Relaxed crystal structures

ScNi3H (Pm-3m), relaxed in r2SCAN+rVV10:
{"group": "Pm-3m", "cell": {"a": 3.701}, "sites": [["Sc", "1a", 0, 0, 0], ["Ni", "3c", 0, 0.5, 0.5], ["H", "1b", 0.5, 0.5, 0.5]]}

Sc3PbB (Pm-3m), relaxed in r2SCAN+rVV10:
{"group": "Pm-3m", "cell": {"a": 4.657}, "sites": [["Pb", "1a", 0, 0, 0], ["Sc", "3c", 0, 0.5, 0.5], ["B", "1b", 0.5, 0.5, 0.5]]}

Sc3InB (Pm-3m), relaxed in r2SCAN+rVV10:
{"group": "Pm-3m", "cell": {"a": 4.669}, "sites": [["In", "1a", 0, 0, 0], ["Sc", "3c", 0, 0.5, 0.5], ["B", "1b", 0.5, 0.5, 0.5]]}

ScPd3H (Pm-3m), relaxed in r2SCAN+rVV10:
{"group": "Pm-3m", "cell": {"a": 4.006}, "sites": [["Sc", "1a", 0, 0, 0], ["Pd", "3c", 0, 0.5, 0.5], ["H", "1b", 0.5, 0.5, 0.5]]}

Sc3PbH (Pm-3m), relaxed in r2SCAN+rVV10:
{"group": "Pm-3m", "cell": {"a": 4.522}, "sites": [["Pb", "1a", 0, 0, 0], ["Sc", "3c", 0, 0.5, 0.5], ["H", "1b", 0.5, 0.5, 0.5]]}

Sc3AlH (Pm-3m), relaxed in r2SCAN+rVV10:
{"group": "Pm-3m", "cell": {"a": 4.424}, "sites": [["Al", "1a", 0, 0, 0], ["Sc", "3c", 0, 0.5, 0.5], ["H", "1b", 0.5, 0.5, 0.5]]}

Sc3BeBi (Pm-3m), relaxed in r2SCAN+rVV10:
{"group": "Pm-3m", "cell": {"a": 4.807}, "sites": [["Bi", "1a", 0, 0, 0], ["Sc", "3c", 0, 0.5, 0.5], ["Be", "1b", 0.5, 0.5, 0.5]]}

Sc3BBi (Pm-3m), relaxed in r2SCAN+rVV10:
{"group": "Pm-3m", "cell": {"a": 4.66}, "sites": [["Bi", "1a", 0, 0, 0], ["Sc", "3c", 0, 0.5, 0.5], ["B", "1b", 0.5, 0.5, 0.5]]}

Sc3BTe (Pm-3m), relaxed in r2SCAN+rVV10:
{"group": "Pm-3m", "cell": {"a": 4.624}, "sites": [["Te", "1a", 0, 0, 0], ["Sc", "3c", 0, 0.5, 0.5], ["B", "1b", 0.5, 0.5, 0.5]]}

Y3ScH (Pm-3m), relaxed in r2SCAN+rVV10:
{"group": "Pm-3m", "cell": {"a": 4.936}, "sites": [["Sc", "1a", 0, 0, 0], ["Y", "3c", 0, 0.5, 0.5], ["H", "1b", 0.5, 0.5, 0.5]]}

ScPd3B (Pm-3m), relaxed in r2SCAN+rVV10:
{"group": "Pm-3m", "cell": {"a": 4.186}, "sites": [["Sc", "1a", 0, 0, 0], ["Pd", "3c", 0, 0.5, 0.5], ["B", "1b", 0.5, 0.5, 0.5]]}

Sc3SnB (Pm-3m), relaxed in r2SCAN+rVV10:
{"group": "Pm-3m", "cell": {"a": 4.635}, "sites": [["Sn", "1a", 0, 0, 0], ["Sc", "3c", 0, 0.5, 0.5], ["B", "1b", 0.5, 0.5, 0.5]]}
